Relaxed structures: I4/m Hf5Te4(110) on P4/mmm CoPt(001)

2 cells of Hf5Te4(110) on 8 of CoPt(001), with [001] along [110]; the film is strained by +0.2% and +0.1% in the plane and +0.0% along its normal. The learned potential PET-MAD placed the film on the substrate, for up to three pairs of terminations. DFT then relaxed up to 6 Å on each side of the interface, with the rest of the substrate held and the rest of the film rigid, and the same atoms of each slab alone.

The interface (32 Co, 20 Hf, 32 Pt and 16 Te atoms), relaxed in r2SCAN+rVV10:
100
Lattice="2.6719 2.6719 0 -10.6875 10.6875 0 0 0 40.96" pbc="T T F"
Pt -1.336 1.336 6.723
Pt 1.336 1.336 6.723
Pt -4.008 4.008 6.723
Pt -1.336 4.008 6.723
Pt -6.68 6.68 6.723
Pt -4.008 6.68 6.723
Pt -9.352 9.352 6.723
Pt -6.68 9.352 6.723
Co 0 0 8.579
Co -2.672 2.672 8.579
Co 0 2.672 8.579
Co -5.344 5.344 8.579
Co -2.672 5.344 8.579
Co -8.016 8.016 8.579
Co -5.344 8.016 8.579
Co -8.016 10.688 8.579
Pt -1.336 1.336 10.434
Pt 1.336 1.336 10.434
Pt -4.008 4.008 10.434
Pt -1.336 4.008 10.434
Pt -6.68 6.68 10.434
Pt -4.008 6.68 10.434
Pt -9.352 9.352 10.434
Pt -6.68 9.352 10.434
Co 0 0 12.29
Co -2.672 2.672 12.29
Co 0 2.672 12.29
Co -5.344 5.344 12.29
Co -2.672 5.344 12.29
Co -8.016 8.016 12.29
Co -5.344 8.016 12.29
Co -8.016 10.688 12.29
Pt -1.336 1.336 14.146
Pt 1.336 1.336 14.146
Pt -4.008 4.008 14.146
Pt -1.336 4.008 14.146
Pt -6.68 6.68 14.146
Pt -4.008 6.68 14.146
Pt -9.352 9.352 14.146
Pt -6.68 9.352 14.146
Co -0.02 2.673 15.965
Co -2.639 5.318 16.004
Co -0.019 5.354 16.009
Co -8.027 8.033 16.009
Co -5.347 8.033 15.965
Co -2.643 7.974 15.982
Co -10.648 10.656 15.982
Co -7.992 10.652 16.004
Pt 1.336 3.988 17.755
Pt -3.981 6.65 17.796
Pt -6.664 6.676 17.755
Pt -9.325 11.993 17.796
Pt -1.307 6.65 17.908
Pt -6.654 11.991 17.908
Pt -1.331 3.996 17.954
Pt -6.671 9.343 17.953
Co 0.045 2.569 19.57
Co 2.584 2.718 19.611
Co -5.394 5.427 19.611
Co -5.245 7.966 19.571
Co -2.708 5.315 19.683
Co -7.991 10.719 19.684
Co 0.224 5.093 19.828
Co -7.77 7.787 19.828
Hf 1.103 2.988 21.827
Hf -5.668 6.905 21.827
Te -2.648 6.681 21.904
Te -9.36 10.655 21.904
Te -1.77 3.084 22.531
Te -5.763 9.777 22.531
Hf -3.533 4.848 23.991
Hf -7.528 11.54 23.991
Hf 0.062 1.272 24.34
Hf -3.952 7.946 24.34
Hf -0.317 4.317 24.754
Hf -6.996 8.325 24.754
Te -2.134 6.129 26.151
Te -8.809 10.141 26.151
Hf 1.72 2.279 26.77
Hf -4.96 6.287 26.77
Te -1.179 2.508 26.881
Te -5.187 9.188 26.881
Te -4.015 5.335 29.343
Te -8.022 12.015 29.343
Hf -0.233 1.556 29.455
Hf -4.241 8.236 29.455
Te -0.382 4.364 30.133
Te -7.062 8.372 30.133
Hf -2.208 6.198 31.468
Hf -8.887 10.206 31.468
Hf 1.415 2.578 31.829
Hf -5.265 6.585 31.829
Hf -1.651 2.966 32.345
Hf -5.659 9.646 32.345
Te -3.444 4.761 33.715
Te -7.452 11.441 33.715
Hf 0.391 0.927 34.015
Hf -3.617 7.607 34.015
Te 0.219 3.77 34.441
Te -6.46 7.778 34.441

The strained slab of I4/m Hf5Te4(110) alone (20 Hf and 16 Te atoms), relaxed in r2SCAN+rVV10:
36
Lattice="2.6719 2.6719 0 -10.6875 10.6875 0 0 0 25.92" pbc="T T F"
Te -2.669 6.683 6.649
Te -9.349 10.691 6.649
Hf 1.156 2.858 7.064
Hf -5.524 6.866 7.064
Te -1.674 3.016 7.369
Te -5.682 9.696 7.369
Hf -3.446 4.788 8.751
Hf -7.454 11.468 8.751
Hf 0.128 1.214 9.243
Hf -3.88 7.894 9.243
Hf -0.273 4.287 9.594
Hf -6.953 8.295 9.593
Te -2.081 6.095 10.935
Te -8.761 10.103 10.935
Hf 1.778 2.236 11.618
Hf -4.902 6.244 11.618
Te -1.121 2.465 11.728
Te -5.129 9.145 11.728
Te -3.957 5.292 14.191
Te -7.965 11.971 14.191
Hf -0.175 1.513 14.302
Hf -4.183 8.192 14.302
Te -0.324 4.321 14.981
Te -7.004 8.329 14.981
Hf -2.15 6.155 16.316
Hf -8.83 10.163 16.316
Hf 1.473 2.534 16.677
Hf -5.207 6.542 16.677
Hf -1.593 2.923 17.193
Hf -5.601 9.603 17.193
Te -3.386 4.718 18.562
Te -7.394 11.397 18.562
Hf 0.449 0.884 18.862
Hf -3.559 7.563 18.862
Te 0.277 3.727 19.288
Te -6.403 7.735 19.288
